Relaxed structures: I-42d CuAlSe2(110) on F-43m LuNiSb(110)

2 cells of CuAlSe2(110) on 3 of LuNiSb(110), with [1-10] along [1-1-2]; the film is strained by −2.5% and −3.7% in the plane and +2.6% along its normal. The learned potential PET-MAD placed the film on the substrate, for up to three pairs of terminations. DFT then relaxed up to 6 Å on each side of the interface, with the rest of the substrate held and the rest of the film rigid, and the same atoms of each slab alone.

The interface (24 Al, 24 Cu, 33 Lu, 33 Ni, 33 Sb and 48 Se atoms), relaxed in r2SCAN+rVV10:
195
Lattice="4.3831 6.1986 0 -8.7661 6.1986 0 0 0 60.48" pbc="T T F"
Lu 0 0.015 6.846
Sb -4.384 3.116 6.759
Sb -0.001 3.116 6.759
Lu -4.383 6.213 6.846
Lu 0 6.213 6.846
Sb -4.384 9.315 6.759
Ni -2.191 4.602 6.995
Ni 2.192 4.602 6.995
Ni -2.191 10.8 6.995
Ni 0 1.529 9.049
Lu -2.192 3.095 9.024
Sb -6.575 6.21 9.035
Sb -2.192 6.21 9.035
Sb 2.191 6.21 9.035
Ni -4.383 7.728 9.049
Ni 0 7.728 9.049
Lu -6.575 9.293 9.024
Lu -2.192 9.293 9.024
Sb 0 3.094 11.233
Ni -6.575 4.648 11.228
Ni -2.192 4.648 11.228
Ni 2.191 4.648 11.228
Lu -4.383 6.194 11.235
Lu 0 6.194 11.235
Sb -4.383 9.293 11.233
Sb 0 9.293 11.233
Lu -4.383 12.393 11.235
Ni 0 1.55 13.419
Lu -2.192 3.099 13.419
Lu 2.192 3.099 13.419
Sb -6.575 6.199 13.419
Sb -2.192 6.199 13.419
Sb 2.192 6.199 13.419
Ni -4.383 7.748 13.419
Ni 0 7.748 13.419
Lu -2.191 9.298 13.419
Lu 0 0 15.61
Sb -4.383 3.099 15.61
Sb 0 3.099 15.61
Ni -6.575 4.649 15.61
Ni -2.192 4.649 15.61
Ni 2.192 4.649 15.61
Lu -4.383 6.199 15.61
Lu 0 6.199 15.61
Sb -4.383 9.298 15.61
Ni 0 1.55 17.802
Lu -2.192 3.099 17.802
Lu 2.192 3.099 17.802
Sb -6.575 6.199 17.802
Sb -2.192 6.199 17.802
Sb 2.192 6.199 17.802
Ni -4.383 7.748 17.802
Ni 0 7.748 17.802
Lu -2.191 9.298 17.802
Lu 0 0 19.993
Sb -4.383 3.099 19.993
Sb 0 3.099 19.993
Ni -6.575 4.649 19.993
Ni -2.192 4.649 19.993
Ni 2.192 4.649 19.993
Lu -4.383 6.199 19.993
Lu 0 6.199 19.993
Sb -4.383 9.298 19.993
Ni 0 1.55 22.185
Lu -2.192 3.099 22.185
Lu 2.192 3.099 22.185
Sb -6.575 6.199 22.185
Sb -2.192 6.199 22.185
Sb 2.192 6.199 22.185
Ni -4.383 7.748 22.185
Ni 0 7.748 22.185
Lu -2.191 9.298 22.185
Sb -0.005 3.092 24.347
Ni 2.203 4.649 24.345
Ni -2.207 4.66 24.327
Sb -0.046 9.299 24.345
Lu -4.409 6.199 24.408
Lu -0.002 6.195 24.353
Sb -4.343 9.285 24.378
Ni -2.193 10.839 24.417
Lu -4.365 12.376 24.388
Lu -2.27 3.05 26.44
Sb -2.195 6.199 26.519
Sb 2.163 6.189 26.545
Ni -0.035 7.753 26.498
Lu -6.525 9.258 26.456
Ni -0.013 1.502 26.564
Ni -4.355 7.729 26.622
Sb -6.561 6.19 26.713
Lu -2.179 9.316 26.683
Sb 0.001 3.279 28.324
Ni -2.09 4.612 28.615
Ni 2.06 4.676 28.638
Lu -0.095 6.34 28.745
Sb -4.255 3.126 28.767
Sb -4.607 9.398 28.769
Lu 4.244 6.294 28.891
Ni -2.266 10.896 28.915
Lu -4.096 6.247 28.959
Al -1.259 4.506 30.807
Cu 1.094 7.888 30.797
Se 1.237 5.393 30.888
Se -0.812 1.97 31.003
Se -5.659 5.612 31.044
Cu -5.087 8.067 31.028
Al -3.098 10.168 31.014
Se -2.623 7.821 31.077
Cu -4.414 4.499 32.812
Cu 2.175 4.612 32.931
Se -4.227 11.175 32.934
Al 0.271 1.151 32.977
Se -2.032 4.894 33.085
Se 0.233 8.294 33.084
Se -6.361 8.402 33.053
Al -1.883 7.23 33.218
Se -0.776 1.927 34.992
Se -5.274 5.145 35.03
Al -5.298 7.51 35.025
Al 1.329 7.523 35.047
Se -3.044 8.22 35.047
Cu -3.147 10.601 35.009
Cu -0.923 4.286 35.106
Se 1.28 5.157 35.074
Cu 0.161 1.296 37.06
Al -4.199 4.38 37.062
Al 2.376 4.38 37.062
Se -1.959 5.123 37.077
Cu -2.031 7.494 37.06
Se -6.346 8.218 37.051
Se 0.228 8.218 37.051
Se -4.151 11.322 37.077
Se -0.866 2.02 39.098
Al -0.91 4.38 39.086
Se -5.245 5.125 39.072
Se 1.329 5.125 39.072
Cu -5.317 7.498 39.084
Cu 1.258 7.498 39.084
Se -3.058 8.219 39.098
Al -3.102 10.579 39.086
Al 0.185 1.281 41.107
Cu -4.222 4.395 41.106
Cu 2.353 4.395 41.106
Se -1.963 5.119 41.096
Al -2.007 7.479 41.107
Se -6.342 8.222 41.122
Se 0.232 8.222 41.122
Se -4.155 11.317 41.096
Se -0.862 2.026 43.118
Cu -0.934 4.399 43.13
Se -5.249 5.119 43.143
Se 1.325 5.119 43.143
Al -5.293 7.479 43.132
Al 1.281 7.479 43.132
Se -3.054 8.224 43.118
Cu -3.125 10.597 43.13
Se -6.346 8.218 45.142
Se 0.228 8.218 45.142
Cu 0.161 1.296 45.151
Al -4.199 4.38 45.153
Al 2.376 4.38 45.153
Se -1.959 5.123 45.167
Cu -2.031 7.494 45.151
Se -4.151 11.322 45.167
Se -0.866 2.02 47.188
Al -0.91 4.38 47.177
Se -5.245 5.125 47.163
Se 1.329 5.125 47.163
Cu -5.317 7.498 47.175
Cu 1.258 7.498 47.175
Se -3.058 8.219 47.188
Al -3.102 10.579 47.177
Al 0.196 1.303 49.187
Cu -4.22 4.384 49.197
Cu 2.354 4.384 49.197
Se -1.955 5.133 49.213
Al -1.995 7.502 49.187
Se -6.323 8.205 49.203
Se 0.252 8.205 49.203
Se -4.147 11.332 49.213
Se -0.894 2.113 51.132
Se -3.086 8.311 51.132
Se -5.338 5.046 51.203
Se 1.236 5.046 51.203
Al -5.284 7.407 51.225
Al 1.291 7.407 51.225
Cu -1.212 4.54 51.486
Cu -3.404 10.739 51.486
Cu 0.497 0.928 52.565
Al -3.651 4.187 52.622
Al 2.924 4.187 52.622
Cu -1.694 7.126 52.565
Se -6.227 8.159 53.251
Se 0.348 8.159 53.251
Se -1.885 5.131 53.697
Se -4.077 11.329 53.697

The strained slab of I-42d CuAlSe2(110) alone (24 Al, 24 Cu and 48 Se atoms), relaxed in r2SCAN+rVV10:
96
Lattice="4.3831 6.1986 0 -8.7661 6.1986 0 0 0 38.4" pbc="T T F"
Se -5.199 5.075 7.605
Se 1.375 5.075 7.605
Se -0.799 1.921 8.053
Se -2.99 8.119 8.053
Al -0.397 4.148 8.695
Cu -5.023 7.07 8.739
Cu 1.551 7.071 8.739
Al -2.588 10.346 8.695
Cu -4.529 4.487 9.815
Cu 2.046 4.487 9.815
Al 0.146 1.159 10.082
Se -2.1 4.993 10.108
Al -2.045 7.358 10.082
Se -4.291 11.192 10.107
Se -6.414 8.255 10.176
Se 0.16 8.255 10.177
Se -0.878 1.953 12.111
Cu -0.972 4.331 12.116
Se -5.28 5.073 12.097
Se 1.295 5.073 12.097
Al -5.323 7.447 12.131
Al 1.252 7.446 12.131
Se -3.07 8.152 12.111
Cu -3.164 10.53 12.116
Cu 0.123 1.241 14.141
Al -4.236 4.325 14.143
Al 2.338 4.325 14.143
Cu -2.068 7.439 14.141
Se -6.384 8.163 14.132
Se 0.191 8.163 14.132
Se -1.997 5.068 14.158
Se -4.189 11.267 14.158
Se -0.904 1.965 16.178
Al -0.948 4.325 16.167
Se -5.283 5.07 16.153
Se 1.291 5.07 16.153
Cu -5.355 7.443 16.165
Cu 1.22 7.443 16.165
Se -3.096 8.163 16.178
Al -3.14 10.523 16.167
Al 0.147 1.225 18.188
Cu -4.26 4.34 18.186
Cu 2.315 4.34 18.186
Se -2.001 5.064 18.177
Al -2.045 7.424 18.188
Se -6.38 8.167 18.203
Se 0.195 8.167 18.203
Se -4.193 11.262 18.177
Se -0.9 1.971 20.199
Cu -0.972 4.344 20.21
Se -5.287 5.064 20.224
Se 1.287 5.064 20.224
Al -5.331 7.424 20.213
Al 1.243 7.424 20.213
Se -3.092 8.169 20.199
Cu -3.163 10.542 20.21
Cu 0.123 1.241 22.232
Al -4.236 4.325 22.233
Al 2.338 4.325 22.233
Se -1.997 5.068 22.248
Cu -2.068 7.439 22.232
Se -6.384 8.163 22.223
Se 0.191 8.163 22.223
Se -4.189 11.267 22.248
Se -5.283 5.07 24.244
Se 1.291 5.07 24.244
Se -0.904 1.965 24.269
Al -0.948 4.325 24.258
Cu -5.355 7.443 24.256
Cu 1.22 7.443 24.256
Se -3.096 8.163 24.269
Al -3.14 10.523 24.258
Al 0.158 1.248 26.268
Cu -4.258 4.329 26.277
Cu 2.317 4.329 26.277
Se -1.993 5.078 26.294
Al -2.033 7.447 26.268
Se -6.361 8.15 26.284
Se 0.214 8.15 26.284
Se -4.185 11.276 26.294
Se -0.932 2.058 28.213
Se -3.123 8.256 28.213
Se -5.376 4.991 28.284
Se 1.198 4.99 28.284
Al -5.322 7.352 28.306
Al 1.253 7.352 28.306
Cu -1.25 4.485 28.567
Cu -3.441 10.683 28.567
Cu 0.459 0.872 29.646
Cu -1.732 7.071 29.646
Al -3.689 4.132 29.703
Al 2.886 4.132 29.703
Se -6.265 8.104 30.332
Se 0.31 8.104 30.332
Se -1.923 5.076 30.777
Se -4.114 11.274 30.777
